Relaxed structures from a DFT study of these cases:
- WF6 adsorbed on a full inhibitor layer of acetylacetone (enol) (bound by Hacac → C5H7O2* + ½ H2; 3.4 per nm²) on bare TiN(100)
- the reaction WF6 → WF5* + F* at a full inhibitor layer of acetylacetone (enol) (bound by Hacac → C5H7O2* + ½ H2; 3.4 per nm²) on bare TiN(100)
- WF6 adsorbed on a full inhibitor layer of acetylacetone (enol) (bound by Hacac → C5H7O2* + ½ H2; 3.4 per nm²), less one molecule per cell, on bare TiN(100)
- the reaction WF6 → WF5* + F* at a full inhibitor layer of acetylacetone (enol) (bound by Hacac → C5H7O2* + ½ H2; 3.4 per nm²), less one molecule per cell, on bare TiN(100)
- the reaction WF6 → WF6* (between the inhibitors) at a full inhibitor layer of acetylacetone (enol) (bound by Hacac → C5H7O2* + ½ H2; 3.4 per nm²), less one molecule per cell, on bare TiN(100)
- the reaction [C5H7O2]* + WF6 → F* + [C5H7O2]WF5* at a full inhibitor layer of acetylacetone (enol) (bound by Hacac → C5H7O2* + ½ H2; 3.4 per nm²), less one molecule per cell, on bare TiN(100)

They can include metastable forms and reference structures, such as a clean host or a free molecule. Learned potentials proposed many of the starting structures, and made any amorphous part.

A slab (C30F6H42N80O12Ti80W), relaxed in r2SCAN+rVV10 with the first 80 atoms held:
251
Lattice="13.3585 0 0 0 13.3585 0 0 0 27.5" pbc="T T F"
N 0 0 6
N 6.679 0 6
Ti 4.676 0.668 6
Ti 11.355 0.668 6
N 2.672 1.336 6
N 9.351 1.336 6
Ti 0.668 2.004 6
Ti 7.347 2.004 6
N 5.343 2.672 6
N 12.023 2.672 6
Ti 3.34 3.34 6
Ti 10.019 3.34 6
N 1.336 4.008 6
N 8.015 4.008 6
Ti 6.011 4.676 6
Ti 12.691 4.676 6
N 4.008 5.343 6
N 10.687 5.343 6
Ti 2.004 6.011 6
Ti 8.683 6.011 6
N 0 6.679 6
N 6.679 6.679 6
Ti 4.676 7.347 6
Ti 11.355 7.347 6
N 2.672 8.015 6
N 9.351 8.015 6
Ti 0.668 8.683 6
Ti 7.347 8.683 6
N 5.343 9.351 6
N 12.023 9.351 6
Ti 3.34 10.019 6
Ti 10.019 10.019 6
N 1.336 10.687 6
N 8.015 10.687 6
Ti 6.011 11.355 6
Ti 12.691 11.355 6
N 4.008 12.023 6
N 10.687 12.023 6
Ti 2.004 12.691 6
Ti 8.683 12.691 6
Ti 0 0 8.112
Ti 6.679 0 8.112
N 4.676 0.668 8.112
N 11.355 0.668 8.112
Ti 2.672 1.336 8.112
Ti 9.351 1.336 8.112
N 0.668 2.004 8.112
N 7.347 2.004 8.112
Ti 5.343 2.672 8.112
Ti 12.023 2.672 8.112
N 3.34 3.34 8.112
N 10.019 3.34 8.112
Ti 1.336 4.008 8.112
Ti 8.015 4.008 8.112
N 6.011 4.676 8.112
N 12.691 4.676 8.112
Ti 4.008 5.343 8.112
Ti 10.687 5.343 8.112
N 2.004 6.011 8.112
N 8.683 6.011 8.112
Ti 0 6.679 8.112
Ti 6.679 6.679 8.112
N 4.676 7.347 8.112
N 11.355 7.347 8.112
Ti 2.672 8.015 8.112
Ti 9.351 8.015 8.112
N 0.668 8.683 8.112
N 7.347 8.683 8.112
Ti 5.343 9.351 8.112
Ti 12.023 9.351 8.112
N 3.34 10.019 8.112
N 10.019 10.019 8.112
Ti 1.336 10.687 8.112
Ti 8.015 10.687 8.112
N 6.011 11.355 8.112
N 12.691 11.355 8.112
Ti 4.008 12.023 8.112
Ti 10.687 12.023 8.112
N 2.004 12.691 8.112
N 8.683 12.691 8.112
N -0.001 0.002 10.241
N 6.678 0.002 10.241
Ti 4.64 0.657 10.22
Ti 11.319 0.658 10.221
Ti 0.7 2.004 10.227
Ti 7.381 2.004 10.229
N 5.343 2.671 10.236
N 12.022 2.671 10.236
Ti 3.309 3.335 10.23
Ti 9.989 3.334 10.232
Ti 6.045 4.686 10.215
Ti 12.724 4.686 10.215
N 4.009 5.34 10.24
N 10.687 5.34 10.241
Ti 1.981 6.022 10.222
Ti 8.661 6.021 10.225
Ti 4.672 7.352 10.23
Ti 11.35 7.352 10.23
Ti 0.696 8.669 10.222
Ti 7.375 8.669 10.223
N 5.344 9.351 10.241
N 12.023 9.351 10.241
Ti 3.314 10.037 10.224
Ti 9.993 10.036 10.224
Ti 6.017 11.35 10.232
Ti 12.697 11.349 10.232
Ti 2.027 12.682 10.229
Ti 8.706 12.683 10.228
N 2.672 1.333 10.269
N 9.352 1.333 10.272
N 1.335 4.011 10.259
N 8.015 4.011 10.26
N 6.672 6.686 10.258
N 13.351 6.685 10.258
N 2.679 8.016 10.261
N 9.358 8.016 10.262
N 1.331 10.687 10.265
N 8.01 10.687 10.264
N 4.015 12.018 10.262
N 10.695 12.017 10.262
Ti 5.338 2.672 12.207
Ti 12.019 2.672 12.211
Ti 4.007 5.35 12.219
Ti 10.685 5.351 12.221
Ti 12.024 9.35 12.221
Ti 5.344 9.35 12.221
Ti 0.001 13.348 12.218
Ti 6.681 13.351 12.218
N 4.701 0.676 12.322
N 11.381 0.675 12.322
N 0.656 1.997 12.333
N 7.333 1.997 12.34
N 5.984 4.671 12.304
N 12.663 4.673 12.301
N 2.018 6.008 12.298
N 8.697 6.008 12.302
N 4.673 7.345 12.324
N 11.351 7.345 12.326
N 0.656 8.684 12.289
N 7.335 8.686 12.292
N 3.355 10.012 12.298
N 10.033 10.012 12.297
N 6.014 11.354 12.327
N 12.695 11.353 12.327
N 1.989 12.692 12.306
N 8.669 12.693 12.305
Ti 2.672 1.336 12.434
Ti 9.355 1.333 12.441
N 3.355 3.353 12.359
N 10.035 3.351 12.362
Ti 1.342 4.005 12.393
Ti 8.02 4.002 12.394
Ti 0.006 6.676 12.403
Ti 6.686 6.674 12.399
Ti 2.679 8.014 12.424
Ti 9.357 8.018 12.426
Ti 1.339 10.678 12.438
Ti 8.017 10.681 12.432
Ti 4.006 12.027 12.418
Ti 10.684 12.024 12.416
O 9.481 1.247 14.417
O 2.794 1.254 14.404
O 1.058 4.187 14.361
O 7.743 4.176 14.369
O 6.592 6.769 14.388
O 13.272 6.781 14.388
O 2.628 8.016 14.364
O 9.296 8.041 14.369
O 1.353 10.607 14.377
O 8.022 10.642 14.377
O 4.036 12.021 14.372
O 10.715 12.011 14.363
H 12.214 2.249 14.742
H 5.606 2.196 14.859
H 0.53 1.853 15.148
C 0.082 3.951 15.145
H 7.299 1.864 15.219
C 6.793 3.946 15.183
C 13.065 2.522 15.387
C 6.462 2.51 15.475
C 6.095 6.322 15.468
C 12.77 6.327 15.465
C 3.33 1.291 15.559
C 10.02 1.264 15.575
C 2.295 8.054 15.59
C 8.965 8.089 15.595
C 1.436 10.419 15.633
C 8.107 10.455 15.631
C 4.237 12.311 15.591
C 10.939 12.291 15.581
H 3.447 3.413 15.665
H 9.944 3.389 15.731
C 6.054 4.96 15.809
C 12.715 4.964 15.79
H 3.237 6.164 15.925
H 9.899 6.195 15.934
H 4.863 8.004 15.908
H 11.543 8.009 15.922
H 12.135 10.557 15.913
H 5.453 10.593 15.953
H 0.44 12.273 16.027
H 7.094 12.299 16.029
C 4.004 0.216 16.153
C 10.713 0.194 16.151
C 1.803 9.201 16.227
C 8.471 9.239 16.228
C 3.183 2.577 16.318
H 12.718 2.361 16.405
C 9.835 2.519 16.382
H 1.545 6.207 16.363
H 8.215 6.257 16.405
C 2.469 6.788 16.38
C 9.145 6.83 16.396
C 5.578 7.356 16.42
C 12.26 7.355 16.425
C 11.393 11.155 16.445
H 6.146 2.36 16.507
C 4.686 11.178 16.465
C 1.144 11.596 16.509
C 7.82 11.641 16.507
H 2.14 2.715 16.606
H 12.106 4.673 16.638
H 3.837 10.508 16.622
H 10.535 10.499 16.622
H 8.736 12.221 16.642
H 5.446 4.68 16.66
H 6.417 7.994 16.708
H 13.101 7.989 16.713
H 2.059 12.172 16.666
H 8.817 2.552 16.778
H 4.296 0.345 17.187
H 11.039 0.324 17.176
H 3.786 2.593 17.225
H 10.526 2.569 17.221
H 5.128 6.925 17.31
H 11.815 6.918 17.315
H 1.712 9.153 17.305
H 8.386 9.193 17.307
H 2.713 6.99 17.423
H 9.412 7.043 17.432
H 5.048 11.515 17.434
H 11.783 11.493 17.402
H 0.772 11.306 17.49
H 7.466 11.344 17.494
F 1.008 0.91 17.696
F 12.366 2.259 18.727
F 12.531 13.007 19.095
W 0.32 1.101 19.435
F 1.463 2.555 19.689
F 1.625 13.281 20.061
F 12.964 1.301 21.136

A slab (C30F6H42N80O12Ti80W), relaxed in r2SCAN+rVV10 with the first 80 atoms held:
251
Lattice="13.3585 0 0 0 13.3585 0 0 0 27.5" pbc="T T F"
N 0 0 6
N 6.679 0 6
Ti 4.676 0.668 6
Ti 11.355 0.668 6
N 2.672 1.336 6
N 9.351 1.336 6
Ti 0.668 2.004 6
Ti 7.347 2.004 6
N 5.343 2.672 6
N 12.023 2.672 6
Ti 3.34 3.34 6
Ti 10.019 3.34 6
N 1.336 4.008 6
N 8.015 4.008 6
Ti 6.011 4.676 6
Ti 12.691 4.676 6
N 4.008 5.343 6
N 10.687 5.343 6
Ti 2.004 6.011 6
Ti 8.683 6.011 6
N 0 6.679 6
N 6.679 6.679 6
Ti 4.676 7.347 6
Ti 11.355 7.347 6
N 2.672 8.015 6
N 9.351 8.015 6
Ti 0.668 8.683 6
Ti 7.347 8.683 6
N 5.343 9.351 6
N 12.023 9.351 6
Ti 3.34 10.019 6
Ti 10.019 10.019 6
N 1.336 10.687 6
N 8.015 10.687 6
Ti 6.011 11.355 6
Ti 12.691 11.355 6
N 4.008 12.023 6
N 10.687 12.023 6
Ti 2.004 12.691 6
Ti 8.683 12.691 6
Ti 0 0 8.112
Ti 6.679 0 8.112
N 4.676 0.668 8.112
N 11.355 0.668 8.112
Ti 2.672 1.336 8.112
Ti 9.351 1.336 8.112
N 0.668 2.004 8.112
N 7.347 2.004 8.112
Ti 5.343 2.672 8.112
Ti 12.023 2.672 8.112
N 3.34 3.34 8.112
N 10.019 3.34 8.112
Ti 1.336 4.008 8.112
Ti 8.015 4.008 8.112
N 6.011 4.676 8.112
N 12.691 4.676 8.112
Ti 4.008 5.343 8.112
Ti 10.687 5.343 8.112
N 2.004 6.011 8.112
N 8.683 6.011 8.112
Ti 0 6.679 8.112
Ti 6.679 6.679 8.112
N 4.676 7.347 8.112
N 11.355 7.347 8.112
Ti 2.672 8.015 8.112
Ti 9.351 8.015 8.112
N 0.668 8.683 8.112
N 7.347 8.683 8.112
Ti 5.343 9.351 8.112
Ti 12.023 9.351 8.112
N 3.34 10.019 8.112
N 10.019 10.019 8.112
Ti 1.336 10.687 8.112
Ti 8.015 10.687 8.112
N 6.011 11.355 8.112
N 12.691 11.355 8.112
Ti 4.008 12.023 8.112
Ti 10.687 12.023 8.112
N 2.004 12.691 8.112
N 8.683 12.691 8.112
N -0.001 0.001 10.242
N 6.678 0.002 10.242
Ti 4.639 0.657 10.221
Ti 11.319 0.659 10.222
Ti 0.7 2.004 10.228
Ti 7.381 2.004 10.229
N 5.343 2.671 10.237
N 12.022 2.671 10.237
Ti 3.308 3.335 10.229
Ti 9.989 3.334 10.234
Ti 6.046 4.686 10.215
Ti 12.723 4.685 10.216
N 4.009 5.341 10.239
N 10.687 5.341 10.241
Ti 1.98 6.022 10.221
Ti 8.661 6.021 10.225
Ti 4.673 7.352 10.229
Ti 11.351 7.352 10.23
Ti 0.696 8.669 10.222
Ti 7.376 8.669 10.223
N 5.344 9.351 10.241
N 12.023 9.351 10.241
Ti 3.314 10.038 10.224
Ti 9.992 10.037 10.224
Ti 6.018 11.35 10.232
Ti 12.697 11.349 10.232
Ti 2.026 12.681 10.23
Ti 8.706 12.683 10.229
N 2.672 1.333 10.269
N 9.352 1.333 10.272
N 1.335 4.011 10.258
N 8.015 4.01 10.261
N 6.672 6.685 10.259
N 13.35 6.685 10.258
N 2.679 8.016 10.26
N 9.358 8.016 10.262
N 1.331 10.686 10.266
N 8.01 10.687 10.264
N 4.015 12.018 10.263
N 10.695 12.018 10.262
Ti 5.337 2.672 12.207
Ti 12.02 2.671 12.213
Ti 4.006 5.349 12.218
Ti 10.685 5.349 12.221
Ti 5.345 9.351 12.221
Ti 12.023 9.351 12.221
Ti 0.001 13.347 12.219
Ti 6.681 13.35 12.218
N 4.7 0.677 12.322
N 11.38 0.674 12.322
N 0.655 1.997 12.331
N 7.333 1.997 12.339
N 5.984 4.672 12.304
N 12.663 4.674 12.3
N 2.017 6.007 12.297
N 8.696 6.008 12.302
N 4.674 7.345 12.321
N 11.351 7.346 12.324
N 0.657 8.684 12.287
N 7.335 8.686 12.292
N 3.356 10.012 12.298
N 10.033 10.012 12.297
N 6.014 11.354 12.327
N 12.696 11.352 12.329
N 1.989 12.691 12.307
N 8.669 12.693 12.307
Ti 2.671 1.337 12.435
Ti 9.355 1.334 12.442
N 3.355 3.354 12.36
N 10.035 3.352 12.363
Ti 1.341 4.006 12.392
Ti 8.02 4.003 12.395
Ti 0.005 6.678 12.403
Ti 6.684 6.675 12.402
Ti 2.682 8.012 12.42
Ti 9.358 8.017 12.425
Ti 1.339 10.675 12.442
Ti 8.017 10.681 12.435
Ti 4.005 12.028 12.419
Ti 10.684 12.025 12.418
O 2.783 1.26 14.403
O 9.477 1.251 14.421
O 1.046 4.197 14.36
O 7.741 4.174 14.369
O 6.586 6.771 14.391
O 13.269 6.799 14.389
O 2.643 8.001 14.356
O 9.303 8.037 14.365
O 1.363 10.587 14.381
O 8.026 10.638 14.382
O 4.033 12.031 14.372
O 10.716 12.015 14.364
H 12.153 2.298 14.697
H 5.601 2.202 14.851
H 0.462 1.857 15.106
C 0.059 3.966 15.131
H 7.288 1.862 15.227
C 6.793 3.947 15.188
C 13.011 2.542 15.346
C 6.452 2.513 15.474
C 6.104 6.326 15.479
C 12.772 6.345 15.469
C 3.314 1.299 15.561
C 10.011 1.264 15.581
C 2.319 8.032 15.586
C 8.981 8.084 15.594
C 1.459 10.396 15.636
C 8.122 10.45 15.634
C 4.234 12.323 15.591
C 10.946 12.297 15.58
H 3.472 3.416 15.675
H 9.887 3.387 15.754
C 6.067 4.964 15.823
C 12.705 4.981 15.787
H 3.305 6.17 15.941
H 9.952 6.213 15.948
H 4.89 8.021 15.935
H 11.568 8.041 15.946
H 5.473 10.622 15.948
H 12.156 10.573 15.906
H 0.479 12.256 16.029
H 7.134 12.308 16.031
C 3.991 0.225 16.155
C 10.713 0.197 16.153
C 1.836 9.179 16.227
C 8.494 9.235 16.23
C 3.164 2.586 16.317
H 1.591 6.147 16.269
H 8.25 6.224 16.347
H 12.654 2.374 16.36
C 9.809 2.509 16.399
C 2.491 6.759 16.362
C 9.163 6.822 16.388
C 5.601 7.36 16.437
C 12.278 7.373 16.438
C 11.41 11.163 16.441
H 6.124 2.366 16.503
C 4.699 11.194 16.461
C 1.165 11.567 16.518
C 7.838 11.632 16.517
H 2.114 2.747 16.559
H 12.093 4.69 16.632
H 3.859 10.51 16.615
H 10.559 10.499 16.617
H 5.466 4.686 16.68
H 6.449 7.985 16.726
H 13.131 7.992 16.728
H 2.082 12.13 16.703
H 8.761 12.194 16.68
H 8.797 2.513 16.813
H 11.04 0.327 17.178
H 4.28 0.354 17.19
H 3.731 2.59 17.246
H 10.511 2.569 17.229
H 5.15 6.929 17.328
H 11.833 6.934 17.327
H 1.752 9.131 17.307
H 8.416 9.19 17.31
H 2.664 6.943 17.422
H 9.383 7.025 17.436
H 5.055 11.532 17.432
H 11.8 11.501 17.398
F 0.927 0.908 17.537
H 0.77 11.271 17.489
H 7.458 11.331 17.492
F 12.359 2.205 18.747
F 12.647 12.967 19.128
W 0.413 1.101 19.334
F 1.526 2.598 19.456
F 1.821 13.336 19.829
F 13.235 1.3 21.098

A slab (C30F6H42N80O12Ti80W, net moment 0.7 μB), relaxed in r2SCAN+rVV10 with the first 80 atoms held:
251
Lattice="13.3585 0 0 0 13.3585 0 0 0 27.5" pbc="T T F"
N 0 0 6
N 6.679 0 6
Ti 4.676 0.668 6
Ti 11.355 0.668 6
N 2.672 1.336 6
N 9.351 1.336 6
Ti 0.668 2.004 6
Ti 7.347 2.004 6
N 5.343 2.672 6
N 12.023 2.672 6
Ti 3.34 3.34 6
Ti 10.019 3.34 6
N 1.336 4.008 6
N 8.015 4.008 6
Ti 6.011 4.676 6
Ti 12.691 4.676 6
N 4.008 5.343 6
N 10.687 5.343 6
Ti 2.004 6.011 6
Ti 8.683 6.011 6
N 0 6.679 6
N 6.679 6.679 6
Ti 4.676 7.347 6
Ti 11.355 7.347 6
N 2.672 8.015 6
N 9.351 8.015 6
Ti 0.668 8.683 6
Ti 7.347 8.683 6
N 5.343 9.351 6
N 12.023 9.351 6
Ti 3.34 10.019 6
Ti 10.019 10.019 6
N 1.336 10.687 6
N 8.015 10.687 6
Ti 6.011 11.355 6
Ti 12.691 11.355 6
N 4.008 12.023 6
N 10.687 12.023 6
Ti 2.004 12.691 6
Ti 8.683 12.691 6
Ti 0 0 8.112
Ti 6.679 0 8.112
N 4.676 0.668 8.112
N 11.355 0.668 8.112
Ti 2.672 1.336 8.112
Ti 9.351 1.336 8.112
N 0.668 2.004 8.112
N 7.347 2.004 8.112
Ti 5.343 2.672 8.112
Ti 12.023 2.672 8.112
N 3.34 3.34 8.112
N 10.019 3.34 8.112
Ti 1.336 4.008 8.112
Ti 8.015 4.008 8.112
N 6.011 4.676 8.112
N 12.691 4.676 8.112
Ti 4.008 5.343 8.112
Ti 10.687 5.343 8.112
N 2.004 6.011 8.112
N 8.683 6.011 8.112
Ti 0 6.679 8.112
Ti 6.679 6.679 8.112
N 4.676 7.347 8.112
N 11.355 7.347 8.112
Ti 2.672 8.015 8.112
Ti 9.351 8.015 8.112
N 0.668 8.683 8.112
N 7.347 8.683 8.112
Ti 5.343 9.351 8.112
Ti 12.023 9.351 8.112
N 3.34 10.019 8.112
N 10.019 10.019 8.112
Ti 1.336 10.687 8.112
Ti 8.015 10.687 8.112
N 6.011 11.355 8.112
N 12.691 11.355 8.112
Ti 4.008 12.023 8.112
Ti 10.687 12.023 8.112
N 2.004 12.691 8.112
N 8.683 12.691 8.112
N -0.001 0.001 10.242
N 6.678 0.002 10.242
Ti 4.64 0.657 10.22
Ti 11.319 0.659 10.222
Ti 0.7 2.004 10.227
Ti 7.381 2.004 10.228
N 5.343 2.671 10.237
N 12.022 2.671 10.236
Ti 3.309 3.335 10.229
Ti 9.989 3.334 10.234
Ti 6.046 4.686 10.215
Ti 12.723 4.685 10.215
N 4.009 5.34 10.239
N 10.687 5.34 10.241
Ti 1.98 6.022 10.221
Ti 8.661 6.021 10.225
Ti 4.672 7.352 10.229
Ti 11.35 7.352 10.23
Ti 0.696 8.669 10.221
Ti 7.375 8.669 10.223
N 5.344 9.351 10.241
N 12.023 9.351 10.241
Ti 3.314 10.038 10.224
Ti 9.993 10.037 10.224
Ti 6.017 11.35 10.232
Ti 12.697 11.349 10.233
Ti 2.026 12.681 10.229
Ti 8.706 12.683 10.229
N 2.672 1.333 10.269
N 9.352 1.333 10.273
N 1.335 4.011 10.258
N 8.015 4.01 10.261
N 6.672 6.685 10.258
N 13.35 6.686 10.258
N 2.679 8.016 10.26
N 9.358 8.016 10.262
N 1.331 10.687 10.266
N 8.01 10.688 10.264
N 4.015 12.018 10.264
N 10.695 12.018 10.263
Ti 5.337 2.673 12.207
Ti 12.02 2.671 12.214
Ti 4.006 5.35 12.217
Ti 10.684 5.351 12.221
Ti 5.344 9.351 12.221
Ti 12.023 9.35 12.221
Ti 0.001 13.347 12.219
Ti 6.68 13.351 12.218
N 4.7 0.677 12.322
N 11.38 0.674 12.322
N 0.656 1.998 12.329
N 7.333 1.997 12.339
N 5.984 4.672 12.304
N 12.663 4.674 12.299
N 2.017 6.008 12.296
N 8.696 6.008 12.302
N 4.674 7.345 12.322
N 11.351 7.345 12.324
N 0.657 8.684 12.286
N 7.335 8.686 12.291
N 3.356 10.012 12.298
N 10.033 10.012 12.297
N 6.014 11.354 12.327
N 12.696 11.352 12.329
N 1.989 12.69 12.307
N 8.669 12.693 12.306
Ti 2.671 1.337 12.436
Ti 9.355 1.334 12.445
N 3.354 3.353 12.359
N 10.034 3.352 12.363
Ti 1.342 4.006 12.392
Ti 8.019 4.002 12.397
Ti 0.005 6.678 12.406
Ti 6.685 6.675 12.402
Ti 2.681 8.011 12.422
Ti 9.356 8.018 12.427
Ti 1.34 10.675 12.443
Ti 8.017 10.681 12.434
Ti 4.005 12.027 12.423
Ti 10.684 12.025 12.42
O 9.476 1.25 14.42
O 2.783 1.258 14.398
O 1.047 4.201 14.356
O 7.741 4.173 14.368
O 6.59 6.768 14.389
O 13.27 6.799 14.388
O 2.641 7.999 14.357
O 9.299 8.04 14.367
O 1.363 10.582 14.38
O 8.024 10.639 14.378
O 4.031 12.032 14.373
O 10.713 12.016 14.364
H 12.135 2.314 14.68
H 5.604 2.198 14.859
H 0.446 1.857 15.076
C 0.055 3.968 15.121
H 7.293 1.862 15.229
C 6.794 3.946 15.188
C 13 2.545 15.325
C 6.457 2.512 15.478
C 6.103 6.324 15.475
C 12.77 6.344 15.467
C 3.313 1.302 15.557
C 10.011 1.265 15.58
C 2.314 8.029 15.586
C 8.975 8.087 15.595
C 1.454 10.392 15.635
C 8.116 10.453 15.632
C 4.228 12.326 15.594
C 10.943 12.298 15.581
H 3.476 3.419 15.658
H 9.876 3.387 15.751
C 6.066 4.962 15.821
C 12.703 4.98 15.782
H 3.283 6.155 15.929
H 9.927 6.204 15.941
H 4.881 8.014 15.921
H 11.56 8.036 15.941
H 12.137 10.563 15.905
H 5.46 10.62 15.955
H 0.47 12.25 16.024
H 7.116 12.305 16.027
C 3.986 0.228 16.155
C 10.713 0.198 16.153
C 1.829 9.175 16.227
C 8.485 9.238 16.229
H 12.65 2.372 16.34
C 3.167 2.593 16.306
H 1.576 6.158 16.298
C 9.811 2.51 16.398
H 8.234 6.244 16.381
C 2.487 6.758 16.364
C 9.157 6.828 16.393
C 5.592 7.358 16.428
C 12.272 7.37 16.434
C 11.405 11.166 16.444
H 6.133 2.365 16.509
C 4.689 11.198 16.467
C 1.157 11.563 16.514
C 7.83 11.638 16.51
H 2.118 2.755 16.551
H 12.093 4.685 16.627
H 3.846 10.519 16.626
H 10.547 10.514 16.636
H 5.462 4.684 16.676
H 6.437 7.989 16.717
H 13.121 7.992 16.726
H 2.073 12.13 16.698
H 8.75 12.208 16.659
H 8.803 2.507 16.823
H 11.044 0.329 17.176
H 4.268 0.358 17.192
H 3.734 2.6 17.235
H 10.52 2.574 17.22
H 5.141 6.928 17.319
H 11.826 6.929 17.322
H 1.742 9.127 17.306
H 8.405 9.194 17.309
H 2.684 6.946 17.419
H 9.403 7.037 17.434
H 5.047 11.538 17.436
H 11.808 11.509 17.393
F 0.945 0.906 17.459
H 0.766 11.272 17.487
H 7.464 11.34 17.491
F 12.389 2.316 18.638
F 12.582 13.002 19.049
W 0.388 1.124 19.245
F 1.559 2.592 19.324
F 1.764 13.293 19.724
F 13.13 1.329 20.978
